Relaxed structures: amorphous SiO2/HfO2 with an oxide layer of 50% Sr and 50% Tc

Each slab has the added oxide between SiO2 below and HfO2 above. Learned potentials melted, quenched and relaxed it. DFT then relaxed only its middle, for up to 12 steps.

A slab (Hf24O114Si24Sr4Tc4), relaxed in r2SCAN:
170
Lattice="10.5 0 0 0 10.5 0 0 0 31" pbc="T T F"
O 2.17 0.05 5.425
O 4.675 0.869 5.45
O 9.89 1.242 5.384
O 7.197 1.579 5.627
O 4.207 8.718 5.786
O 5.341 3.475 5.905
Si 0.76 0.581 6.077
Si 3.661 10.243 6.054
Si 5.706 1.906 6.17
O 4.379 6.017 6.164
O 2.787 3.875 6.266
Si 8.631 1.666 6.377
Si 4.265 4.461 6.619
Si 4.683 7.5 6.776
O 0.191 9.733 6.784
O 0.354 4.46 6.935
O 1.183 1.843 7.002
O 8.65 3.185 6.966
O 6.298 7.531 7.038
Si 1.56 3.396 7.214
O 8.454 5.859 7.341
O 8.646 0.603 7.619
Si 9.352 4.511 7.57
O 3.704 10.429 7.679
O 5.608 1.663 7.787
Si 7.62 7.162 7.925
O 8.622 8.437 7.922
Si 9.533 9.768 7.926
O 3.813 7.754 8.132
O 4.452 4.374 8.243
Si 4.726 0.668 8.71
O 2.054 3.38 8.759
O 9.582 4.357 9.166
Si 3.236 4.325 9.333
O 10.365 9.921 9.318
O 2.602 5.809 9.363
O 7.116 6.856 9.472
O 5.732 10.15 9.466
Si 3.339 7.222 9.568
O 3.849 1.415 9.84
O 10.366 6.668 10.247
O 2.194 8.056 10.365
Si 9.997 5.095 10.497
O 4.649 7.132 10.486
O 3.801 4.035 10.795
Si 6.227 7.176 10.812
Si 0.271 10.307 10.842
O 1.8 0.333 11.087
Si 5.98 10.118 11.087
O 0.784 4.388 11.208
Si 0.89 7.526 11.183
Si 3.327 0.85 11.285
O 9.692 0.856 11.359
O 6.622 8.653 11.393
O 6.996 0.785 11.529
O 8.796 4.968 11.565
O 0.141 8.883 11.697
O 4.464 10.252 11.721
O 6.415 6.185 12.065
Si 8.408 1.023 12.379
O 3.415 2.035 12.389
Si 3.739 3.623 12.354
O 1.173 6.599 12.501
O 8.508 2.608 12.747
Si 1.104 4.963 12.712
O 5.156 4.035 13.005
Si 8.819 4.149 12.981
O 2.531 4.374 13.152
Si 6.132 5.285 13.397
O 8.489 10.47 13.537
O 10.302 4.543 13.611
O 7.621 4.797 13.86
Sr 9.062 8.326 13.944
O 5.469 6.079 14.618
O 10.33 1.982 14.803
O 6.599 2.118 14.797
O 0.811 8.191 14.951
O 1.906 5.962 15.505
O 4.768 0.185 15.58
O 7.079 7.82 15.564
O 1.772 0.291 15.74
O 4.071 2.886 15.734
O 3.997 7.819 15.764
Tc 5.369 1.758 15.87
Tc 0.215 0.929 16.042
O 9.523 6.776 16.093
O 9.534 10.17 16.146
Tc 5.545 7.239 16.209
Tc 0.745 7.019 16.261
Sr 2.999 4.515 17.267
O 5.46 5.838 17.278
Sr 3.266 9.599 17.359
O 0.316 1.83 17.525
O 5.953 1.8 17.509
O 1.049 8.323 17.524
O 5.701 8.464 17.575
O 0.83 5.65 17.692
Sr 8.41 8.544 17.685
O 1.843 0.006 19.301
O 1.826 3.512 19.282
O 4.488 3.694 19.289
O 6.991 3.547 19.442
O 7.065 7.059 19.368
O 9.731 7.2 19.401
O 7.062 10.444 19.361
O 9.799 10.402 19.385
O 4.531 10.463 19.376
O 9.829 3.52 19.521
O 4.526 7.038 19.531
O 1.77 7.031 19.617
Hf 0.592 1.788 19.706
Hf 5.952 1.754 19.689
Hf 0.608 5.271 19.683
Hf 5.869 5.312 19.743
Hf 5.834 8.749 19.813
Hf 0.676 8.759 19.793
Hf 3.213 0.056 20.944
Hf 3.23 3.533 20.898
Hf 8.439 3.547 20.945
Hf 8.493 10.494 20.942
Hf 3.189 7.005 21.025
Hf 8.474 7.028 20.972
O 7.371 1.742 21.134
O 2.089 1.788 21.123
O 2.097 5.196 21.178
O 7.32 5.306 21.184
O 2.115 8.849 21.245
O 7.342 8.767 21.219
O 4.652 1.803 21.305
O 9.888 1.708 21.37
O 4.645 5.252 21.403
O 9.845 5.348 21.377
O 4.622 8.816 21.437
O 9.897 8.786 21.436
O 3.484 0.037 23.084
O 8.735 0.035 23.077
O 3.493 3.53 23.083
O 8.744 3.524 23.079
O 3.486 7.04 23.087
O 8.738 7.034 23.079
O 0.762 0.035 23.278
O 6.012 0.033 23.279
O 0.771 3.532 23.271
O 6.021 3.532 23.271
O 0.764 7.034 23.278
O 6.013 7.035 23.28
Hf 4.9 1.784 23.566
Hf 10.15 1.784 23.563
Hf 4.904 5.281 23.567
Hf 10.155 5.28 23.562
Hf 4.897 8.786 23.572
Hf 10.149 8.785 23.564
Hf 2.233 0.035 24.668
Hf 7.485 0.033 24.664
Hf 2.237 3.532 24.665
Hf 7.488 3.529 24.662
Hf 2.235 7.034 24.669
Hf 7.488 7.032 24.664
O 3.528 1.784 25.04
O 8.778 1.779 25.037
O 3.532 5.283 25.036
O 8.783 5.278 25.03
O 3.527 8.789 25.044
O 8.779 8.784 25.034
O 1.086 1.787 25.093
O 6.338 1.785 25.092
O 1.091 5.281 25.091
O 6.344 5.28 25.092
O 1.086 8.784 25.091
O 6.339 8.783 25.094

A slab (Hf24O114Si24Sr4Tc4), relaxed in r2SCAN:
170
Lattice="10.5 0 0 0 10.5 0 0 0 31" pbc="T T F"
O 2.688 8.373 5.362
O 5.634 8.903 5.402
O 8.114 7.74 5.459
O 8.917 5.226 5.694
O 0.233 7.231 5.683
O 9.83 2.774 5.906
O 2.514 5.866 6.032
O 7.098 3.295 6.11
Si 9.237 6.753 6.122
Si 4.132 8.754 6.064
O 1.936 1.716 6.182
Si 1.753 7.309 6.209
Si 7.04 8.724 6.206
O 4.581 2.198 6.371
Si 8.638 3.799 6.407
O 4.945 4.82 6.352
O 7.721 10.191 6.425
Si 0.407 1.832 6.734
O 3.812 10.216 6.671
O 10.269 0.332 6.778
Si 5.612 3.394 6.775
Si 3.354 1.25 6.883
Si 3.883 5.871 6.927
O 4.424 7.41 6.952
Si 8.854 0.055 7.537
O 9.16 6.843 7.745
O 6.888 8.104 7.727
O 1.863 7.658 7.829
O 8.757 3.938 8.034
O 0.353 2.418 8.272
O 8.46 1.379 8.387
O 5.71 3.415 8.38
O 3.043 1.366 8.451
O 3.432 5.638 8.482
Si 8.254 7.881 8.599
O 9.001 9.326 8.582
Si 9.342 2.672 8.865
Si 2.546 6.866 9.107
O 3.636 7.904 9.8
Si 3.18 1.325 10.038
Si 5.568 3.118 9.962
O 6.433 1.736 10.083
O 8.032 7.391 10.095
O 6.02 9.574 10.168
O 1.458 6.428 10.277
O 4.087 2.588 10.45
O 9.305 2.755 10.465
Si 4.527 8.996 10.616
O 3.648 10.368 10.6
O 1.72 1.595 10.685
O 6.042 4.321 10.84
Si 6.632 0.401 10.918
O 8.242 0.359 11.222
O 9.496 5.605 11.484
Si 8.691 7.075 11.514
Si 0.485 6.382 11.589
Si 8.897 1.782 11.708
O 10.152 7.817 11.818
O 4.892 8.279 12.045
Si 1.377 1.73 12.23
O 5.925 0.573 12.37
O 10.313 1.362 12.462
O 7.443 7.169 12.56
O 1.579 3.247 12.781
O 8.073 2.532 12.853
Sr 6.673 4.569 12.942
O 1.302 5.833 12.899
O 2.253 0.684 13.078
Si 5.955 7.724 13.172
Si 1.64 4.502 13.808
O 5.305 6.509 13.962
O 6.269 8.943 14.195
Hf 6.117 0.371 14.266
Si 2.637 0.465 14.636
Sr 9.645 2.289 14.707
O 3.005 4.662 14.676
O 4.239 0.574 14.782
O 5.984 3.063 15.056
O 0.653 4.145 15.082
O 7.834 0.603 15.311
O 8.199 4.575 15.348
O 2.025 9.651 15.335
Sr 3.324 7.131 15.366
O 1.828 1.623 15.503
O 0.817 7.016 15.668
Tc 6.963 3.822 16.262
Hf 2.18 3.653 16.443
O 8.857 7.284 16.627
O 4.082 2.536 16.766
O 9.952 1.383 16.945
Tc 10.474 7.611 17.016
O 9.944 9.47 17.012
Hf 1.183 0.281 17.145
O 5.954 0.357 17.116
Hf 8.391 0.302 17.195
O 7.689 2.576 17.198
O 6.169 4.965 17.252
O 2.331 5.245 17.542
O 3.37 10.478 17.458
O 1.603 8.613 17.712
Tc 4.637 1.264 17.798
O 1.67 2.39 17.942
O 0.148 6.569 18.39
O 5.643 2.297 18.789
O 7.944 8.563 18.917
O 7.989 0.548 19.218
O 1.3 0.194 19.253
Hf 2.834 9.249 19.276
O 4.628 8.426 19.387
Hf 1.808 5.663 19.537
O 3.828 0.837 19.569
Sr 7.334 6.108 19.628
O 8.127 3.864 19.735
O 2.857 3.931 19.904
Hf 1.746 2.088 19.973
O 2.426 7.459 20.117
Hf 7.264 2.211 20.279
Tc 7.476 9.369 20.381
O 0.29 5.278 20.58
O 5.207 5.706 20.614
O 0.118 2.591 20.671
O 6.311 0.203 20.905
O 6.45 8.172 21.137
Hf 4.24 7.429 21.222
O 5.531 2.605 21.335
Hf 9.401 4.14 21.418
Hf 4.195 4.166 21.392
Hf 4.473 0.783 21.531
O 8.755 9.435 21.476
O 3.442 9.463 21.569
O 2.986 2.182 21.795
O 8.237 2.38 21.917
O 8.186 5.659 21.852
O 3.045 5.81 21.885
O 4.266 0.565 23.518
O 9.515 0.567 23.517
O 4.261 4.075 23.515
O 9.512 4.067 23.517
O 4.267 7.567 23.515
O 9.516 7.57 23.515
O 1.739 0.569 23.712
O 6.989 0.567 23.709
O 1.736 4.068 23.712
O 6.986 4.069 23.711
O 1.742 7.57 23.707
O 6.991 7.57 23.714
Hf 2.852 2.319 24.002
Hf 8.103 2.319 24.001
Hf 2.854 5.819 23.999
Hf 8.103 5.819 24
Hf 2.858 9.319 24.001
Hf 8.107 9.319 24.002
Hf 0.27 0.566 25.101
Hf 5.523 0.567 25.099
Hf 0.266 4.067 25.101
Hf 5.515 4.069 25.099
Hf 0.273 7.568 25.096
Hf 5.52 7.568 25.101
O 1.416 2.317 25.528
O 4.226 2.324 25.47
O 6.666 2.317 25.524
O 9.475 2.319 25.474
O 1.416 5.819 25.522
O 4.223 5.821 25.475
O 6.665 5.817 25.525
O 9.476 5.821 25.471
O 1.422 9.317 25.524
O 4.231 9.318 25.475
O 6.672 9.32 25.526
O 9.482 9.32 25.474

A slab (Hf24O114Si24Sr4Tc4), relaxed in r2SCAN:
170
Lattice="10.5 0 0 0 10.5 0 0 0 31" pbc="T T F"
O 8.064 9.692 5.287
O 6.904 7.275 5.528
O 8.141 2.042 5.728
O 1.685 6.778 5.798
O 9.667 7.594 5.802
O 1.143 9.414 5.792
O 4.306 6.373 5.924
Si 8.178 8.204 5.992
O 1.596 1.596 6.105
O 2.412 4.269 6.166
Si 8.206 0.493 6.281
Si 0.683 7.931 6.325
O 10.346 3.455 6.48
Si 2.838 5.842 6.451
Si 5.647 7.048 6.58
Si 0.858 0.258 6.673
Si 1.409 3.101 6.739
O 9.749 0.4 6.796
Si 8.802 3.103 6.804
O 8.108 4.556 6.979
O 5.395 8.51 7.309
O 6.993 0.261 7.376
O 7.948 8.412 7.612
O 6.148 6.028 7.728
O 2.857 6.079 8.045
O 0.767 7.976 7.956
Si 6.639 9.309 8.045
O 8.52 2.298 8.201
O 1.36 10.481 8.196
O 1.627 2.932 8.325
Si 7.375 5.182 8.297
Si 0.899 9.18 9.047
O 6.852 3.969 9.23
O 8.431 6.027 9.188
O 5.916 1.523 9.264
Si 7.295 2.435 9.29
Si 3.443 5.964 9.534
O 6.503 9.02 9.609
O 9.881 9.517 9.626
Si 2.532 3.093 9.697
O 3.631 4.322 9.667
O 4.566 7.119 9.732
O 3.442 1.815 10.155
Si 4.809 0.954 10.346
O 4.353 9.9 10.29
O 1.766 8.901 10.381
Si 5.207 8.47 10.499
O 7.949 2.159 10.741
O 2.434 6.218 10.749
O 1.363 3.296 10.823
Si 8.78 6.236 10.777
O 10.393 6.015 10.995
Si 9.184 9.284 11.076
O 8.614 7.801 11.207
O 7.967 10.222 11.556
O 7.883 5.355 11.711
Si 7.316 1.146 11.817
O 5.674 1.165 11.764
Si 1.255 6.205 11.81
O 5.507 8.027 11.974
Si 1.416 9.101 11.971
O 10.387 9.606 12.145
Si 0.973 3.426 12.387
O 2.401 10.207 12.622
O 9.888 3.27 12.742
O 1.434 7.603 12.652
O 1.4 4.947 12.859
Sr 6.12 5.968 12.959
O 1.875 2.335 13.167
O 7.754 1.682 13.298
Si 2.345 0.892 13.739
Si 8.605 3.057 13.72
O 7.496 4.07 14.223
O 3.778 1.091 14.56
O 1.414 0.428 14.971
O 9.319 2.403 15.139
Sr 6.034 1.868 15.243
O 5.431 7.157 15.236
O 4.291 4.121 15.333
O 6.17 9.767 15.908
O 9.54 3.438 16.083
Hf 2.837 0.51 16.381
O 2.074 5.545 16.36
Sr 10.115 6.514 16.409
Tc 6.178 8.134 16.408
O 2.206 2.765 16.54
O 7.812 7.608 16.533
Tc 3.119 4.205 16.562
O 2.977 9.068 16.703
O 7.905 1.837 17.239
O 6.821 4.395 17.155
Tc 8.239 3.559 17.528
O 4.432 1.181 17.623
O 1.421 0.333 17.835
O 5.354 7.949 17.92
O 9.576 4.812 17.955
O 3.95 4.284 18.089
O 0.112 8.046 18.164
Hf 1.86 9.012 18.307
Sr 9.916 0.978 19.071
O 8.427 3.171 19.386
Hf 4.844 0.916 19.515
O 3.516 9.606 19.545
O 8.855 9.274 19.594
O 0.713 3.004 19.727
O 5.704 2.801 19.796
O 0.843 6.208 19.753
O 3.599 6.43 19.755
O 6.091 9.817 19.78
O 6.117 6.287 19.851
O 8.865 6.437 19.9
Hf 4.829 4.713 20.016
Hf 9.978 4.599 20.05
Tc 9.953 7.944 20.133
Hf 4.811 8.026 20.114
O 0.898 9.552 20.123
O 3.251 1.333 20.756
O 8.437 1.099 21.112
O 3.218 4.371 21.158
Hf 7.234 2.719 21.263
Hf 1.865 2.793 21.31
Hf 2.138 6.274 21.26
Hf 7.449 9.866 21.308
Hf 7.431 6.301 21.392
Hf 2.305 10.036 21.359
O 8.477 4.477 21.491
O 3.163 8.124 21.541
O 0.489 7.658 21.703
O 8.506 8.092 21.668
O 5.975 1.028 21.772
O 0.915 1.051 21.843
O 0.722 4.573 21.794
O 5.935 4.557 21.762
O 5.957 8.036 21.777
O 1.86 2.789 23.427
O 7.116 2.786 23.435
O 1.865 6.285 23.427
O 7.116 6.279 23.432
O 1.86 9.783 23.426
O 7.11 9.789 23.434
O 4.586 2.785 23.62
O 9.836 2.79 23.631
O 4.588 6.285 23.628
O 9.837 6.289 23.624
O 4.584 9.788 23.629
O 9.83 9.786 23.618
Hf 0.446 1.036 23.907
Hf 5.701 1.038 23.918
Hf 0.451 4.54 23.912
Hf 5.703 4.535 23.915
Hf 0.45 8.039 23.909
Hf 5.699 8.037 23.915
Hf 3.113 2.785 25.011
Hf 8.364 2.787 25.022
Hf 3.112 6.285 25.015
Hf 8.366 6.286 25.017
Hf 3.11 9.785 25.013
Hf 8.364 9.785 25.015
O 1.813 1.036 25.379
O 4.255 1.04 25.439
O 7.066 1.04 25.394
O 9.508 1.031 25.435
O 1.815 4.541 25.389
O 4.257 4.531 25.434
O 7.067 4.535 25.393
O 9.51 4.541 25.44
O 1.817 8.038 25.384
O 4.258 8.035 25.439
O 7.069 8.035 25.385
O 9.511 8.038 25.436

A slab (Hf24O114Si24Sr4Tc4), relaxed in r2SCAN:
170
Lattice="10.5 0 0 0 10.5 0 0 0 31" pbc="T T F"
O 3.106 8.949 5.304
O 0.48 10.253 5.333
O 5.95 8.423 5.455
O 4.925 0.256 5.784
O 8.492 9.428 5.891
O 8.967 1.576 6.033
Si 4.584 9.181 5.981
Si 1.683 9.349 6.027
O 7.892 6.78 6.13
Si 9.61 0.079 6.211
Si 7.364 8.308 6.299
O 0.907 7.991 6.42
O 6.48 2.259 6.547
O 8.209 4.13 6.723
O 10.202 5.732 6.842
Si 5.309 1.259 6.988
Si 8.014 2.541 6.955
Si 8.597 5.654 7.074
O 2.145 10.183 7.339
O 3.987 2.076 7.357
Si 0.682 6.831 7.498
O 4.511 8.769 7.576
O 10.131 0.107 7.768
O 2.105 6.207 7.87
O 7.072 8.589 7.882
Si 1.116 0.447 8.332
O 5.833 0.377 8.251
O 1.533 2.036 8.317
O 8.243 2.182 8.527
Si 5.747 9.278 8.521
Si 3.064 2.583 8.555
O 3.358 4.165 8.623
O 8.265 6.064 8.623
O 0.012 7.313 8.903
Si 2.675 5.5 9.19
Si 9.118 6.98 9.664
O 1.236 10.243 9.749
O 8.562 8.447 9.941
Si 7.726 1.96 10.048
O 5.585 8.755 9.999
O 3.344 2.026 10.103
O 3.571 6.566 10.082
O 6.338 2.702 10.201
O 1.469 5.07 10.209
O 7.846 0.343 10.395
O 9.151 6.26 11.09
Si 8.5 9.55 11.087
O 8.796 2.48 11.206
Si 1.142 9.896 11.301
Si 3.167 7.33 11.524
O 2.012 8.5 11.512
Sr 5.564 4.268 11.643
Si 5.711 9.023 11.575
Si 2.855 1.962 11.664
O 10.043 9.741 11.709
O 5.254 0.045 11.795
Si 1.546 4.849 11.829
O 1.938 0.652 12.016
O 2.157 3.371 12.042
O 4.57 7.951 12.126
O 7.277 8.953 12.086
O 2.589 6.034 12.361
O 8.001 4.477 12.61
O 0.162 4.903 12.602
Si 9.197 5.649 12.608
O 4.164 2.102 12.657
Si 8.285 2.828 12.716
Si 5.484 1.167 12.939
O 6.69 2.258 12.87
O 5.291 5.795 13.751
O 9.037 6.617 13.831
O 9.091 2.406 13.981
O 5.583 0.343 14.302
O 6.537 7.767 15.164
Tc 5.935 6.06 15.315
O 7.008 4.739 15.451
Hf 6.24 9.726 15.779
O 2.001 1.355 15.904
O 4.121 8.909 15.894
Sr 9.117 7.525 16.003
Sr 8.397 2.872 16.144
O 8.165 9.845 16.161
O 0.405 3.515 16.342
O 4.62 5.873 16.36
O 1.982 7.112 16.494
O 6.458 1.408 16.559
Tc 0.984 2.072 17.019
Tc 3.024 8.297 17.096
O 10.056 1.094 17.297
O 7.132 6.509 17.367
O 4.031 0.917 17.457
O 2.043 9.545 17.623
O 6.127 9.767 17.826
Tc 5.506 1.429 18.054
O 8.413 4.273 18.233
Hf 8.414 10.248 18.201
O 9.137 8.431 18.317
O 5.297 3.109 18.398
O 4.043 7.781 18.436
O 1.799 2.482 18.505
Si 7.617 5.635 18.592
O 7.743 1.633 18.87
O 5.419 0.748 19.724
Hf 5.289 9.064 19.731
O 6.567 4.979 19.759
O 8.392 6.456 19.804
O 9.955 10.251 19.819
O 3.23 4.85 19.928
Hf 8.26 3.275 20.131
O 7.338 9.577 20.053
O 10.306 4.088 20.198
O 3.443 9.556 20.241
Hf 9.228 8.349 20.377
Hf 1.777 3.554 20.454
Hf 4.915 3.871 20.452
O 0.44 7.293 20.718
O 3.647 2.411 20.879
O 5.551 7.49 20.894
O 6.507 2.606 21.064
O 1.4 1.799 21.338
O 8.879 1.845 21.383
Sr 2.997 6.97 21.379
Hf 7.04 0.665 21.488
Hf 3.222 0.522 21.555
Hf 10.394 0.542 21.593
Hf 10.137 5.698 21.575
Hf 6.932 6.186 21.607
O 8.378 4.602 21.929
O 1.481 4.818 22.04
O 8.607 7.23 22.046
O 5.21 10.244 22.002
O 5.229 4.924 22.076
O 1.59 9.878 22.115
O 8.687 9.885 22.105
O 3.348 0.675 23.704
O 6.849 0.675 23.708
O 10.349 0.676 23.707
O 3.35 5.927 23.713
O 6.849 5.923 23.71
O 10.352 5.927 23.71
O 3.352 3.399 23.903
O 6.851 3.396 23.904
O 10.352 3.4 23.907
O 3.352 8.648 23.906
O 6.852 8.646 23.902
O 10.35 8.648 23.904
Hf 1.601 4.515 24.195
Hf 5.102 4.513 24.193
Hf 8.602 4.512 24.192
Hf 1.6 9.763 24.189
Hf 5.103 9.761 24.188
Hf 8.602 9.762 24.191
Hf 3.351 1.924 25.29
Hf 6.851 1.924 25.294
Hf 10.351 1.924 25.293
Hf 3.35 7.177 25.298
Hf 6.851 7.175 25.294
Hf 10.35 7.176 25.295
O 1.601 0.629 25.66
O 5.101 0.629 25.658
O 8.602 0.628 25.665
O 1.604 3.07 25.717
O 5.101 3.071 25.718
O 8.6 3.07 25.719
O 1.6 5.881 25.669
O 5.102 5.88 25.666
O 8.601 5.88 25.664
O 1.6 8.323 25.717
O 5.102 8.322 25.718
O 8.599 8.321 25.718

A slab (Hf24O114Si24Sr4Tc4), relaxed in r2SCAN:
170
Lattice="10.5 0 0 0 10.5 0 0 0 31" pbc="T T F"
O 5.563 3.87 5.316
O 8.309 4.967 5.33
O 2.836 3.386 5.55
O 0.028 6.51 5.59
O 0.514 9.245 5.706
O 0.252 3.848 5.814
O 1.137 1.319 6.008
Si 7.028 4.199 6.018
Si 9.777 5.136 6.052
O 6.629 0.207 6.21
O 9.182 0.542 6.229
O 7.637 2.713 6.226
Si 4.324 3.213 6.192
O 4.456 1.588 6.321
Si 1.472 2.885 6.287
Si 0.607 7.782 6.42
O 4.326 9.26 6.37
Si 0.201 0.11 6.541
Si 7.81 1.194 6.726
O 2.194 7.564 6.738
Si 5.103 0.162 6.762
O 6.644 5.121 7.313
Si 3.623 8.075 7.309
O 4.559 6.758 7.522
O 4.365 4.037 7.615
O 9.522 5.233 7.639
O 10.154 7.907 7.743
O 1.792 2.909 7.878
Si 5.218 5.362 8.081
O 0.399 10.289 8.162
O 7.838 1.337 8.328
O 5.194 0.178 8.37
O 3.38 8.829 8.734
Si 10.381 8.952 8.975
Si 9.443 4.696 9.153
O 8.055 3.873 9.342
Si 4.784 9.435 9.31
O 6.044 8.365 9.407
Si 1.551 3.012 9.48
Si 7.806 2.288 9.625
O 0.04 3.615 9.553
O 5.289 5.414 9.681
O 9.113 9.37 9.907
O 0.834 8.108 10
O 2.385 4.287 10.143
O 9.606 5.995 10.134
O 1.849 1.714 10.313
O 6.401 2.172 10.414
O 8.973 1.731 10.606
Si 0.108 6.978 10.947
Si 6.022 8.396 11.048
O 4.733 9.52 10.98
Si 5.279 5.472 11.299
Si 8.871 9.21 11.512
Si 2.308 4.918 11.617
O 1.257 6.168 11.724
O 5.8 6.97 11.721
O 7.28 9.074 11.758
O 6.227 4.331 11.916
O 3.794 5.437 11.943
Sr 3.11 0.784 11.996
Si 6.176 2.675 11.976
O 9.673 7.866 11.966
Si 8.979 1.576 12.2
O 9.302 10.476 12.446
O 4.85 2.128 12.587
O 7.554 2.117 12.755
O 1.82 3.889 12.779
O 10.143 2.409 12.934
O 1.517 9.352 13.171
Si 0.976 2.883 13.694
O 1.916 1.599 14.125
O 10.293 7.796 14.626
Tc 0.96 8.977 14.715
O 6.467 3.642 14.819
O 6.08 0.842 15.008
O 0.619 3.385 15.209
O 3.49 5.566 15.434
O 2.305 8.362 15.645
O 0.377 10.388 15.643
Tc 6.598 2.253 15.764
O 8.372 6.052 15.778
O 5.869 7.214 15.921
O 8.078 8.871 16.025
Hf 1.626 1.703 16.162
O 8.261 2.073 16.373
Tc 7.451 7.332 16.433
O 2.976 3.118 16.766
Tc 3.046 4.9 16.899
O 2.884 0.401 17.03
Sr 9.663 4.158 16.956
O 5.636 2.513 17.162
O 1.513 5.523 17.373
Sr 9.185 0.05 17.613
O 0.347 2.043 17.721
Hf 2.479 9.082 17.662
O 4.27 5.156 18.041
O 0.605 8.529 18.04
O 3.854 7.814 18.131
O 7.592 7.177 18.19
Sr 4.106 2.022 18.977
O 6.327 0.475 19.478
O 9.65 4.032 19.5
O 1.98 1.035 19.618
O 2.187 3.673 19.671
O 8.834 1.46 19.755
Hf 0.552 2.466 19.797
O 2.421 9.065 19.808
O 9.204 9.201 19.802
O 6.335 3.005 19.947
Hf 0.546 7.981 19.991
Si 7.238 1.659 20.144
Hf 3.929 7.565 20.104
O 5.827 8.371 20.072
Hf 7.732 7.681 20.223
O 1.984 6.593 20.514
O 9.617 6.704 20.57
O 4.417 5.756 20.78
O 7.271 5.878 20.897
O 4.138 0.766 21.208
Hf 9.225 4.821 21.237
Hf 2.282 0.008 21.292
Hf 5.89 4.429 21.35
Hf 2.51 4.759 21.257
Hf 5.711 10.061 21.314
Hf 9.251 10.484 21.418
O 0.391 1.144 21.479
O 7.357 0.966 21.66
O 0.579 3.911 21.747
O 0.549 9.059 21.727
O 4.019 8.781 21.824
O 7.649 8.893 21.849
O 4.082 3.553 21.864
O 7.732 3.626 21.922
O 2.339 4.838 23.479
O 5.838 4.837 23.479
O 9.341 4.843 23.485
O 2.33 10.088 23.466
O 5.835 10.086 23.465
O 9.333 10.09 23.466
O 2.334 2.312 23.671
O 5.837 2.311 23.668
O 9.336 2.315 23.674
O 2.339 7.559 23.663
O 5.837 7.556 23.664
O 9.338 7.561 23.672
Hf 0.588 8.677 23.948
Hf 4.088 8.675 23.946
Hf 7.586 8.674 23.95
Hf 0.587 3.429 23.967
Hf 4.086 3.426 23.959
Hf 7.586 3.429 23.965
Hf 2.333 0.836 25.054
Hf 5.835 0.836 25.053
Hf 9.334 0.837 25.055
Hf 2.34 6.092 25.061
Hf 5.837 6.09 25.062
Hf 9.34 6.093 25.068
O 0.595 4.796 25.443
O 4.09 4.795 25.434
O 7.588 4.795 25.44
O 0.582 10.042 25.423
O 4.085 10.043 25.417
O 7.583 10.042 25.422
O 0.584 1.983 25.488
O 4.084 1.984 25.483
O 7.583 1.984 25.487
O 0.592 7.239 25.481
O 4.088 7.24 25.482
O 7.586 7.238 25.483
